Relaxed structures from a DFT study of these cases:
- bis(ethylbenzene)molybdenum adsorbed on a full inhibitor layer of acetic acid (bound by AcOH + OH* → C2H3O2* + H2O; 5.4 per nm²) on amorphous Al2O3 with 7.2 OH per nm²
- the reaction [C2H3O2]* + Mo(PhEt)2 → [C2H3O2]Mo(PhEt)* + PhEt (Mo(PhEt)2 = bis(ethylbenzene)molybdenum) at a full inhibitor layer of acetic acid (bound by AcOH + OH* → C2H3O2* + H2O; 5.4 per nm²) on amorphous Al2O3 with 7.2 OH per nm²
- the reaction O-H* + Mo(PhEt)2 → O-Mo(PhEt)(PhEt·H)* (Mo(PhEt)2 = bis(ethylbenzene)molybdenum) at a full inhibitor layer of acetic acid (bound by AcOH + OH* → C2H3O2* + H2O; 5.4 per nm²) on amorphous Al2O3 with 7.2 OH per nm²
- bis(ethylbenzene)molybdenum adsorbed on a full inhibitor layer of acetic acid (bound by AcOH + OH* → C2H3O2* + H2O; 5.4 per nm²), less one molecule per cell, on amorphous Al2O3 with 7.2 OH per nm²
- the reaction [C2H3O2]* + Mo(PhEt)2 → [C2H3O2]Mo(PhEt)* + PhEt (Mo(PhEt)2 = bis(ethylbenzene)molybdenum) at a full inhibitor layer of acetic acid (bound by AcOH + OH* → C2H3O2* + H2O; 5.4 per nm²), less one molecule per cell, on amorphous Al2O3 with 7.2 OH per nm²
- the reaction O-H* + Mo(PhEt)2 → O-Mo(PhEt)(PhEt·H)* (Mo(PhEt)2 = bis(ethylbenzene)molybdenum) at a full inhibitor layer of acetic acid (bound by AcOH + OH* → C2H3O2* + H2O; 5.4 per nm²), less one molecule per cell, on amorphous Al2O3 with 7.2 OH per nm²

They can include metastable forms and reference structures, such as a clean host or a free molecule. Learned potentials proposed many of the starting structures, and made any amorphous part.

A slab (Al36C28H46MoO67), relaxed in r2SCAN+rVV10 with the first 52 atoms held:
178
Lattice="10.3634 0 0 -0.0736 10.699 0 0 0 32.5" pbc="T T F"
H 0.559 4.656 6
H 9.607 0.713 6.199
H 5.632 10.403 6.731
O 0.467 5.129 6.829
O 9.748 10.666 6.761
H 9.216 6.821 7.071
O 5.081 10.394 7.52
H 5.85 3.325 7.611
H 1.074 0.032 7.696
O 8.667 6.339 7.703
O 9.895 2.857 7.856
O 7.309 9.059 7.923
O 7.394 1.112 8.008
O 5.21 2.731 8.013
O 2.407 3.369 8.13
Al 9.449 4.684 8.081
Al 1.776 5.05 8.104
O 2.843 6.349 8.106
Al 8.641 10.293 8.097
O 1.708 0.529 8.281
Al 1.059 2.227 8.485
Al 5.694 1.061 8.626
O 7.882 4.029 8.639
O 9.609 8.793 8.656
Al 8.473 2.212 8.85
Al 5.698 9.097 8.78
Al 8.071 7.672 8.858
O 3.776 9.044 9.201
Al 3.864 3.176 9.336
O 0.419 4.942 9.326
O 9.387 0.712 9.424
Al 3.141 7.388 9.432
O 4.031 1.361 9.509
O 6.329 7.542 9.528
Al 2.936 10.63 9.5
O 5.972 10.427 9.972
Al 6.879 4.149 10.114
O 0.801 2.328 10.245
O 5.134 4.168 10.174
Al 10.305 8.272 10.16
O 1.593 7.613 10.329
O 9.011 7.104 10.36
O 7.605 2.534 10.503
O 2.728 4.054 10.619
Al 0.226 0.58 10.739
O 4.096 6.629 10.674
Al 0.954 4.024 10.781
O 1.936 10.629 10.955
O 7.274 5.504 11.122
Al 5.875 6.843 11.183
O 9.971 9.604 11.252
Al 4.009 4.947 11.604
Al 5.889 10.147 11.629
Al 8.892 5.904 11.662
O 10.039 4.527 11.903
Al 8.065 1.898 12.089
Al 1.998 7.332 12.12
O 6.374 8.491 12.141
O 9.731 1.286 12.227
O 6.905 0.637 12.53
O 2.444 5.68 12.559
O 5.293 5.937 12.621
O 4.458 10.62 12.586
O 0.328 7.505 12.74
Al 2.576 10.479 12.69
O 4.418 3.663 12.934
Al 10.071 9.156 12.928
O 2.895 8.606 13.053
O 7.69 3.254 13.154
O 2.355 1.489 13.319
O 8.582 5.927 13.4
O 0.89 10.263 13.536
Al 0.443 1.275 13.708
Al 6.057 3.566 13.735
Al 9.488 4.318 13.772
Al 5.654 0.484 13.93
Al 6.928 8.598 13.87
O 8.7 8.599 13.905
Al 3.545 2.526 14.1
O 0.156 2.924 14.218
Al 2.121 5.382 14.281
Al 5.076 6.165 14.311
Al 9.669 6.97 14.402
O 5.338 2.086 14.496
O 0.422 5.546 14.589
O 5.487 7.855 14.65
Al 3.645 8.358 14.695
O 3.417 6.496 14.85
O 6.778 10.158 14.771
O 2.703 3.847 14.975
O 6.097 4.895 14.998
O 4.106 10.255 15.093
O 9.527 0.911 15.22
O 0.436 8.087 15.389
O 8.706 4.002 15.482
H 2.05 3.521 15.664
O 8.363 6.73 15.79
Al 8.146 10.613 15.813
O 3.319 1.443 15.887
Al 9.763 2.619 15.886
Al 7.56 5.158 16.016
C 3.804 0.334 16.11
O 2.469 8.56 16.076
C 1.327 8.022 16.268
H 8.262 7.518 16.366
O 0.955 2.95 16.715
O 8.336 9.148 16.85
O 7.317 0.934 17.018
O 8.893 2.41 17.544
H 1.705 6.385 17.522
C 1.101 7.301 17.541
H 5.06 10.206 17.513
C 4.036 10.583 17.493
H 5.249 3.41 17.702
O 7.163 5.127 17.703
H 0.062 7.009 17.657
C 7.882 1.737 17.843
H 4.279 4.87 17.756
H 3.386 9.762 17.793
C 1.425 3.152 17.94
C 8.859 9.313 18.067
H 3.994 0.714 18.186
O 1.985 4.193 18.225
C 5.005 4.276 18.319
O 9.511 10.305 18.339
H 1.322 1.056 18.42
H 4.282 7.372 18.434
H 1.453 7.888 18.39
C 6.216 5.102 18.607
H 8.39 7.258 18.608
C 1.267 2.024 18.915
C 8.539 8.24 19.057
C 7.326 1.853 19.216
H 4.513 3.987 19.247
H 6.285 1.539 19.256
H 0.273 2.084 19.36
C 4.042 7.583 19.476
H 7.591 8.484 19.55
H 7.449 2.864 19.6
O 6.35 5.766 19.636
H 2.6 5.941 19.633
H 5.558 9.152 19.644
H 2.009 2.113 19.707
H 9.313 8.204 19.819
H 7.915 1.182 19.851
C 3.141 6.72 20.154
C 4.843 8.532 20.177
H 9.658 6.241 21.003
H 4.569 0.794 21.241
Mo 5.072 6.566 21.208
C 2.952 6.921 21.557
C 4.654 8.727 21.584
H 6.626 2.82 21.699
H 8.56 4.374 21.905
H 6.379 9.945 21.856
C 6.496 3.85 22.008
C 9.75 6.634 22.018
H 0.099 7.461 21.997
H 8.064 7.966 22.001
H 4.326 3.697 22.133
C 7.553 4.695 22.138
H 2.27 6.279 22.103
C 3.631 7.979 22.227
C 4.7 0.447 22.27
C 5.179 4.354 22.276
C 5.387 9.818 22.305
H 10.183 5.845 22.637
C 7.308 6.051 22.554
C 8.407 7.093 22.565
H 3.706 0.332 22.707
H 5.229 1.224 22.826
C 5.033 5.451 23.171
C 6.13 6.329 23.28
H 3.535 8.062 23.307
H 5.551 9.523 23.346
H 8.544 7.451 23.593
H 4.147 5.591 23.78
H 6.074 7.194 23.935

A slab (Al36C28H46MoO67), relaxed in r2SCAN+rVV10 with the first 52 atoms held:
178
Lattice="10.3634 0 0 -0.0736 10.699 0 0 0 32.5" pbc="T T F"
H 0.559 4.656 6
H 9.607 0.713 6.199
H 5.632 10.403 6.731
O 0.467 5.129 6.829
O 9.748 10.666 6.761
H 9.216 6.821 7.071
O 5.081 10.394 7.52
H 5.85 3.325 7.611
H 1.074 0.032 7.696
O 8.667 6.339 7.703
O 9.895 2.857 7.856
O 7.309 9.059 7.923
O 7.394 1.112 8.008
O 5.21 2.731 8.013
O 2.407 3.369 8.13
Al 9.449 4.684 8.081
Al 1.776 5.05 8.104
O 2.843 6.349 8.106
Al 8.641 10.293 8.097
O 1.708 0.529 8.281
Al 1.059 2.227 8.485
Al 5.694 1.061 8.626
O 7.882 4.029 8.639
O 9.609 8.793 8.656
Al 8.473 2.212 8.85
Al 5.698 9.097 8.78
Al 8.071 7.672 8.858
O 3.776 9.044 9.201
Al 3.864 3.176 9.336
O 0.419 4.942 9.326
O 9.387 0.712 9.424
Al 3.141 7.388 9.432
O 4.031 1.361 9.509
O 6.329 7.542 9.528
Al 2.936 10.63 9.5
O 5.972 10.427 9.972
Al 6.879 4.149 10.114
O 0.801 2.328 10.245
O 5.134 4.168 10.174
Al 10.305 8.272 10.16
O 1.593 7.613 10.329
O 9.011 7.104 10.36
O 7.605 2.534 10.503
O 2.728 4.054 10.619
Al 0.226 0.58 10.739
O 4.096 6.629 10.674
Al 0.954 4.024 10.781
O 1.936 10.629 10.955
O 7.274 5.504 11.122
Al 5.875 6.843 11.183
O 9.971 9.604 11.252
Al 4.009 4.947 11.604
Al 5.906 10.152 11.634
Al 8.873 5.892 11.673
O 10.03 4.543 11.903
Al 8.088 1.905 12.089
Al 2.079 7.343 12.092
O 6.405 8.5 12.143
O 9.746 1.274 12.232
O 6.936 0.639 12.524
O 2.468 5.685 12.543
O 5.3 5.933 12.617
O 4.484 10.642 12.606
Al 2.596 10.481 12.679
O 0.439 7.588 12.797
O 4.43 3.624 12.869
Al 10.072 9.214 12.931
O 2.975 8.616 12.98
O 7.721 3.275 13.143
O 2.352 1.495 13.267
O 8.617 5.982 13.453
O 0.914 10.265 13.568
Al 0.46 1.291 13.715
Al 6.054 3.551 13.68
Al 9.45 4.313 13.83
Al 5.69 0.49 13.935
Al 6.961 8.612 13.885
O 8.741 8.559 13.912
Al 3.571 2.497 14.065
O 0.16 2.936 14.227
Al 2.188 5.354 14.263
Al 5.152 6.158 14.324
Al 9.868 6.983 14.252
O 5.357 2.082 14.469
O 0.48 5.515 14.531
O 5.523 7.859 14.632
Al 3.656 8.316 14.651
O 3.478 6.472 14.83
O 6.803 10.179 14.777
O 2.748 3.822 14.93
O 6.098 4.83 14.939
O 4.047 10.165 15.141
O 9.536 0.931 15.204
O 8.698 3.989 15.535
H 2.107 3.52 15.646
O 2.169 8.478 15.672
O 3.256 1.415 15.753
O 0.11 7.73 15.793
Al 8.185 10.605 15.83
Al 9.801 2.625 15.915
C 3.496 0.235 16.025
Al 7.266 4.63 16.298
C 1.261 7.855 16.297
O 1.008 3.05 16.711
O 8.36 9.078 16.709
O 7.51 0.773 17.234
O 6.36 3.39 17.207
O 7.466 6.007 17.268
H 1.942 10.365 17.413
C 3.034 10.412 17.361
O 9.045 2.335 17.593
H 2.525 6.786 17.597
C 1.556 7.284 17.632
H 3.466 9.444 17.589
H 6.004 8.377 17.673
C 9.138 9.159 17.756
C 1.523 3.412 17.88
O 2.347 4.307 17.934
H 0.794 6.575 17.937
O 9.94 10.084 17.906
C 8.181 1.528 18.013
H 4.649 6.262 18.009
H 3.426 0.436 18.108
H 3.967 2.544 18.114
H 9.055 7.118 18.245
C 5.787 3.53 18.357
H 1.633 8.086 18.372
H 5.303 1.466 18.51
C 4.853 2.432 18.738
C 5.599 8.148 18.659
C 8.972 8.077 18.761
H 0.827 1.626 18.882
C 4.851 6.923 18.851
C 1.094 2.658 19.107
O 5.959 4.482 19.13
Mo 7.03 6.397 19.137
H 7.957 8.231 19.227
H 5.756 10.21 19.286
C 7.966 1.449 19.484
H 0.211 3.149 19.523
C 5.3 9.253 19.517
H 9.694 8.157 19.567
H 7.244 0.687 19.753
H 4.57 2.502 19.786
H 1.889 2.71 19.848
H 8.928 1.214 19.945
H 7.653 2.42 19.872
C 3.956 6.847 19.961
H 3.394 5.929 20.098
H 2.447 0.307 20.393
H 8.263 4.27 20.362
H -0.037 5.837 20.396
C 8.229 5.331 20.618
C 4.433 9.155 20.569
C 3.772 7.907 20.801
H 4.854 0.467 21.178
C 6.982 5.801 21.195
C 9.545 5.851 21.174
C 7.033 7.213 21.337
C 2.744 0.051 21.412
H 9.961 10.118 21.43
H 6.153 5.179 21.508
H 7.45 9.789 21.451
C 4.138 10.327 21.462
H 6.116 7.735 21.593
H 3.096 7.814 21.645
C 9.443 7.229 21.748
H 2.019 9.94 21.744
C 8.267 7.876 21.773
H 9.915 5.153 21.944
H 2.553 0.915 22.053
H -0.005 7.71 22.078
C 8.102 9.311 22.195
C 9.378 10.12 22.355
H 4.402 10.073 22.496
H 9.225 0.458 22.612
H 7.52 9.34 23.125
H 10.015 9.719 23.146

A slab (Al36C28H46MoO67), relaxed in r2SCAN+rVV10 with the first 52 atoms held:
178
Lattice="10.3634 0 0 -0.0736 10.699 0 0 0 32.5" pbc="T T F"
H 0.559 4.656 6
H 9.607 0.713 6.199
H 5.632 10.403 6.731
O 0.467 5.129 6.829
O 9.748 10.666 6.761
H 9.216 6.821 7.071
O 5.081 10.394 7.52
H 5.85 3.325 7.611
H 1.074 0.032 7.696
O 8.667 6.339 7.703
O 9.895 2.857 7.856
O 7.309 9.059 7.923
O 7.394 1.112 8.008
O 5.21 2.731 8.013
O 2.407 3.369 8.13
Al 9.449 4.684 8.081
Al 1.776 5.05 8.104
O 2.843 6.349 8.106
Al 8.641 10.293 8.097
O 1.708 0.529 8.281
Al 1.059 2.227 8.485
Al 5.694 1.061 8.626
O 7.882 4.029 8.639
O 9.609 8.793 8.656
Al 8.473 2.212 8.85
Al 5.698 9.097 8.78
Al 8.071 7.672 8.858
O 3.776 9.044 9.201
Al 3.864 3.176 9.336
O 0.419 4.942 9.326
O 9.387 0.712 9.424
Al 3.141 7.388 9.432
O 4.031 1.361 9.509
O 6.329 7.542 9.528
Al 2.936 10.63 9.5
O 5.972 10.427 9.972
Al 6.879 4.149 10.114
O 0.801 2.328 10.245
O 5.134 4.168 10.174
Al 10.305 8.272 10.16
O 1.593 7.613 10.329
O 9.011 7.104 10.36
O 7.605 2.534 10.503
O 2.728 4.054 10.619
Al 0.226 0.58 10.739
O 4.096 6.629 10.674
Al 0.954 4.024 10.781
O 1.936 10.629 10.955
O 7.274 5.504 11.122
Al 5.875 6.843 11.183
O 9.971 9.604 11.252
Al 4.009 4.947 11.604
Al 5.902 10.153 11.634
Al 8.873 5.894 11.671
O 10.032 4.545 11.905
Al 8.082 1.903 12.091
Al 2.077 7.338 12.092
O 6.4 8.501 12.144
O 9.743 1.275 12.23
O 6.925 0.641 12.528
O 2.469 5.68 12.546
O 5.3 5.931 12.616
O 4.476 10.64 12.602
Al 2.592 10.479 12.679
O 0.433 7.583 12.782
O 4.424 3.623 12.879
Al 10.071 9.212 12.929
O 2.97 8.611 12.984
O 7.717 3.268 13.151
O 2.349 1.496 13.269
O 8.619 5.978 13.451
O 0.912 10.264 13.567
Al 0.457 1.291 13.711
Al 6.051 3.538 13.687
Al 9.471 4.323 13.822
Al 5.675 0.48 13.943
Al 6.961 8.614 13.887
O 8.737 8.554 13.898
Al 3.562 2.496 14.072
O 0.178 2.944 14.216
Al 9.866 6.988 14.244
Al 2.195 5.348 14.268
Al 5.158 6.153 14.325
O 5.345 2.075 14.482
O 0.489 5.527 14.533
O 5.525 7.855 14.629
Al 3.667 8.312 14.647
O 3.484 6.467 14.832
O 6.804 10.181 14.779
O 6.093 4.816 14.942
O 2.754 3.821 14.964
O 4.078 10.161 15.136
O 9.526 0.948 15.184
O 8.735 4.02 15.532
H 2.104 3.508 15.673
O 0.135 7.795 15.732
O 2.213 8.494 15.706
O 3.25 1.388 15.759
Al 8.181 10.629 15.828
Al 9.817 2.632 15.899
C 3.532 0.218 16.036
Al 7.315 4.711 16.266
C 1.272 7.867 16.275
O 1.032 2.976 16.709
O 8.38 9.107 16.701
O 7.44 6.193 17.092
O 7.523 0.807 17.235
O 6.525 3.474 17.284
C 3.14 10.392 17.389
H 2.399 6.584 17.489
H 2.053 10.376 17.509
O 9.076 2.354 17.583
C 1.517 7.22 17.581
H 3.556 9.41 17.579
H 3.954 2.548 17.673
C 9.18 9.168 17.731
H 4.487 7.06 17.784
C 1.44 3.267 17.946
H 0.678 6.609 17.892
H 6.091 9.005 17.933
O 10.014 10.066 17.862
C 8.206 1.562 18.008
H 3.602 0.394 18.126
C 5.583 3.782 18.117
O 2.063 4.287 18.164
H 9.012 7.127 18.266
H 1.745 7.974 18.338
C 4.667 2.671 18.491
H 5.223 1.737 18.578
O 5.408 4.913 18.59
H 0.745 1.331 18.671
C 4.761 7.471 18.757
C 8.986 8.106 18.752
C 5.654 8.606 18.849
Mo 6.803 6.594 18.897
C 1.168 2.263 19.033
H 7.991 8.299 19.238
H 4.125 2.913 19.4
C 7.998 1.463 19.479
H 9.727 8.151 19.542
H 2.099 2.077 19.569
H 6.961 1.667 19.738
H 0.484 2.722 19.749
H 7.516 4.059 19.692
H 8.219 0.437 19.784
H 9.885 5.073 19.797
H 3.229 6.353 19.804
C 3.862 7.234 19.846
C 5.456 9.533 19.926
H 6.032 10.447 19.922
H 8.647 2.153 20.008
C 7.743 5.04 20.103
C 9.163 5.145 20.627
C 6.663 5.688 20.828
C 3.787 8.094 20.9
C 4.566 9.297 20.937
H 5.718 5.234 21.105
H 5.057 1.416 21.216
C 7.054 7.012 21.167
H 9.389 4.272 21.267
C 9.415 6.403 21.397
H 8.225 9.386 21.537
C 8.431 7.289 21.605
H 6.3 7.687 21.562
H 0.068 6.601 21.723
H 3.107 7.887 21.721
H 0.355 8.999 21.7
H 6.339 0.573 22.093
C 5.27 0.801 22.094
C 4.36 10.231 22.099
H 3.295 10.493 22.15
C 8.641 8.64 22.231
C 10.073 9.011 22.583
H 5.061 1.407 22.976
H 4.556 9.674 23.024
H 10.117 10.011 23.016
H 8.006 8.716 23.123
H 0.132 8.315 23.31

A slab (Al36C12H26O67), relaxed in r2SCAN+rVV10 with the first 52 atoms held:
141
Lattice="10.3634 0 0 -0.0736 10.699 0 0 0 27.5" pbc="T T F"
H 0.559 4.656 6
H 9.607 0.713 6.199
H 5.632 10.403 6.731
O 0.467 5.129 6.829
O 9.748 10.666 6.761
H 9.216 6.821 7.071
O 5.081 10.394 7.52
H 5.85 3.325 7.611
H 1.074 0.032 7.696
O 8.667 6.339 7.703
O 9.895 2.857 7.856
O 7.309 9.059 7.923
O 7.394 1.112 8.008
O 5.21 2.731 8.013
O 2.407 3.369 8.13
Al 9.449 4.684 8.081
Al 1.776 5.05 8.104
O 2.843 6.349 8.106
Al 8.641 10.293 8.097
O 1.708 0.529 8.281
Al 1.059 2.227 8.485
Al 5.694 1.061 8.626
O 7.882 4.029 8.639
O 9.609 8.793 8.656
Al 8.473 2.212 8.85
Al 5.698 9.097 8.78
Al 8.071 7.672 8.858
O 3.776 9.044 9.201
Al 3.864 3.176 9.336
O 0.419 4.942 9.326
O 9.387 0.712 9.424
Al 3.141 7.388 9.432
O 4.031 1.361 9.509
O 6.329 7.542 9.528
Al 2.936 10.63 9.5
O 5.972 10.427 9.972
Al 6.879 4.149 10.114
O 0.801 2.328 10.245
O 5.134 4.168 10.174
Al 10.305 8.272 10.16
O 1.593 7.613 10.329
O 9.011 7.104 10.36
O 7.605 2.534 10.503
O 2.728 4.054 10.619
Al 0.226 0.58 10.739
O 4.096 6.629 10.674
Al 0.954 4.024 10.781
O 1.936 10.629 10.955
O 7.274 5.504 11.122
Al 5.875 6.843 11.183
O 9.971 9.604 11.252
Al 4.009 4.947 11.604
Al 5.892 10.151 11.625
Al 8.891 5.904 11.668
O 10.038 4.525 11.906
Al 8.074 1.895 12.084
Al 2.004 7.331 12.117
O 6.403 8.5 12.12
O 9.738 1.284 12.236
O 6.905 0.644 12.523
O 2.441 5.676 12.549
O 5.286 5.941 12.627
O 4.459 10.622 12.576
Al 2.576 10.476 12.685
O 0.341 7.507 12.758
O 4.427 3.64 12.895
Al 10.074 9.151 12.932
O 2.896 8.613 13.04
O 7.71 3.248 13.156
O 2.354 1.484 13.319
O 8.592 5.932 13.411
O 0.889 10.261 13.545
Al 0.452 1.277 13.718
Al 6.06 3.557 13.705
Al 9.479 4.312 13.78
Al 6.942 8.615 13.848
Al 5.651 0.483 13.926
O 8.715 8.587 13.935
Al 3.556 2.527 14.071
O 0.16 2.926 14.234
Al 2.136 5.385 14.27
Al 5.099 6.176 14.334
Al 9.688 6.958 14.426
O 5.33 2.085 14.487
O 0.438 5.537 14.597
O 5.492 7.884 14.587
Al 3.671 8.357 14.67
O 3.423 6.508 14.83
O 6.802 10.174 14.754
O 6.114 4.869 14.943
O 2.729 3.847 14.953
O 4.142 10.253 15.072
O 9.558 0.921 15.264
O 0.455 8.066 15.443
O 8.704 4.01 15.504
H 2.095 3.543 15.664
Al 8.148 10.637 15.809
O 3.297 1.398 15.9
Al 9.779 2.642 15.907
O 8.432 6.683 15.867
Al 7.519 5.156 16.018
C 3.791 0.291 16.096
O 2.498 8.591 16.057
H 8.226 7.51 16.346
C 1.388 8.001 16.272
O 0.97 3.032 16.741
O 8.351 9.181 16.851
O 7.303 0.972 16.99
O 5.722 6.582 17.166
C 1.248 7.23 17.541
H 4.315 9.468 17.502
C 3.992 10.504 17.48
O 8.889 2.419 17.57
H 2.021 6.455 17.566
H 0.269 6.763 17.609
O 6.951 4.825 17.696
C 7.829 1.804 17.811
H 4.869 0.442 17.862
C 1.576 3.054 17.917
C 5.979 5.667 17.954
C 8.716 9.28 18.122
H 3.115 10.654 18.107
O 2.429 3.889 18.164
H 0.878 1.069 18.425
H 1.422 7.893 18.391
H 8.549 7.169 18.529
O 9.316 10.244 18.56
C 1.177 1.998 18.909
H 6.094 2.355 18.884
H 4.388 4.741 18.973
H 7.188 8.14 19.044
C 8.279 8.125 18.98
C 7.112 2.026 19.099
C 5.203 5.435 19.208
H 0.302 2.35 19.46
H 7.058 1.077 19.636
H 1.989 1.84 19.616
H 4.754 6.366 19.55
H 7.619 2.775 19.698
H 5.826 4.992 19.983
H 8.712 8.209 19.972

A slab (Al36C20H36MoO67), relaxed in r2SCAN+rVV10 with the first 52 atoms held:
160
Lattice="10.3634 0 0 -0.0736 10.699 0 0 0 32.5" pbc="T T F"
H 0.559 4.656 6
H 9.607 0.713 6.199
H 5.632 10.403 6.731
O 0.467 5.129 6.829
O 9.748 10.666 6.761
H 9.216 6.821 7.071
O 5.081 10.394 7.52
H 5.85 3.325 7.611
H 1.074 0.032 7.696
O 8.667 6.339 7.703
O 9.895 2.857 7.856
O 7.309 9.059 7.923
O 7.394 1.112 8.008
O 5.21 2.731 8.013
O 2.407 3.369 8.13
Al 9.449 4.684 8.081
Al 1.776 5.05 8.104
O 2.843 6.349 8.106
Al 8.641 10.293 8.097
O 1.708 0.529 8.281
Al 1.059 2.227 8.485
Al 5.694 1.061 8.626
O 7.882 4.029 8.639
O 9.609 8.793 8.656
Al 8.473 2.212 8.85
Al 5.698 9.097 8.78
Al 8.071 7.672 8.858
O 3.776 9.044 9.201
Al 3.864 3.176 9.336
O 0.419 4.942 9.326
O 9.387 0.712 9.424
Al 3.141 7.388 9.432
O 4.031 1.361 9.509
O 6.329 7.542 9.528
Al 2.936 10.63 9.5
O 5.972 10.427 9.972
Al 6.879 4.149 10.114
O 0.801 2.328 10.245
O 5.134 4.168 10.174
Al 10.305 8.272 10.16
O 1.593 7.613 10.329
O 9.011 7.104 10.36
O 7.605 2.534 10.503
O 2.728 4.054 10.619
Al 0.226 0.58 10.739
O 4.096 6.629 10.674
Al 0.954 4.024 10.781
O 1.936 10.629 10.955
O 7.274 5.504 11.122
Al 5.875 6.843 11.183
O 9.971 9.604 11.252
Al 4.009 4.947 11.604
Al 5.893 10.15 11.62
Al 8.89 5.896 11.67
O 10.047 4.523 11.914
Al 8.079 1.899 12.088
Al 2.011 7.321 12.112
O 6.392 8.499 12.115
O 9.747 1.283 12.249
O 6.905 0.65 12.508
O 4.457 10.639 12.549
O 2.442 5.669 12.568
O 5.288 5.941 12.626
Al 2.585 10.482 12.675
O 0.36 7.523 12.777
O 4.414 3.654 12.916
Al 10.075 9.165 12.925
O 2.919 8.614 12.99
O 7.716 3.246 13.168
O 2.352 1.489 13.313
O 8.609 5.926 13.416
O 0.897 10.254 13.57
Al 0.463 1.281 13.735
Al 6.061 3.552 13.703
Al 9.51 4.317 13.802
Al 6.944 8.611 13.84
Al 5.646 0.486 13.905
O 8.709 8.586 13.889
Al 3.548 2.526 14.095
O 0.183 2.926 14.27
Al 2.148 5.385 14.303
Al 5.109 6.165 14.338
Al 9.7 6.987 14.406
O 5.333 2.085 14.476
O 0.447 5.563 14.611
O 5.504 7.872 14.586
Al 3.68 8.338 14.611
O 6.802 10.177 14.72
O 3.436 6.51 14.835
O 6.138 4.868 14.937
O 2.724 3.839 15.009
O 4.184 10.243 15.031
O 9.555 0.918 15.304
O 8.756 4.031 15.529
O 0.308 8.119 15.536
H 2.126 3.491 15.739
Al 8.155 -0.001 15.813
O 8.385 6.734 15.828
O 3.314 1.374 15.858
O 2.426 8.709 15.859
Al 9.826 2.646 15.965
Al 7.554 5.169 15.987
C 3.844 0.287 16.06
C 1.204 8.679 16.195
H 8.248 7.536 16.366
O 7.174 1.121 16.843
O 1.011 2.867 16.84
H 0.651 5.981 16.891
O 8.192 9.272 16.912
O 5.35 6.447 17.212
H 0.333 10.325 17.158
C 0.849 9.404 17.441
C 4.14 10.535 17.428
H 5.268 0.114 17.535
H 4.068 9.457 17.544
O 8.793 2.455 17.564
O 6.907 4.912 17.638
C 7.681 1.907 17.722
H 2.597 7.326 17.841
C 5.792 5.541 17.911
C 0.844 6.019 17.954
H 1.737 9.644 18.012
C 1.485 2.85 18.132
H 0.181 8.807 18.051
H 3.638 0.379 18.174
C 8.235 9.349 18.239
O 2.826 3.023 18.26
H 9.654 4.586 18.435
C 1.922 6.795 18.495
H 8.589 7.274 18.637
H 6.893 7.756 18.644
H 1.292 0.801 18.708
H 5.838 2.187 18.738
C 0.039 5.255 18.847
O 8.537 10.367 18.832
C 7.897 8.067 18.939
C 0.948 1.78 19.047
C 6.901 2.141 18.967
H 4.712 4.05 18.962
Mo 2.173 4.696 19.002
H 10.228 1.754 19.075
C 5.086 5.061 19.149
H 4.274 5.751 19.404
H 7.236 3.048 19.461
H 7.076 1.281 19.617
C 2.121 6.827 19.901
H 5.769 4.988 19.996
H 7.957 8.203 20.015
H 1.329 1.937 20.056
C 0.39 5.099 20.223
H 2.993 7.342 20.291
H 9.61 3.342 20.589
H 8.068 5.311 20.689
C 1.455 5.902 20.746
C 9.903 4.25 21.12
C 8.648 5.004 21.564
H 1.706 5.842 21.797
H 0.123 3.936 21.991
H 8.908 5.908 22.12
H 8.012 4.383 22.198
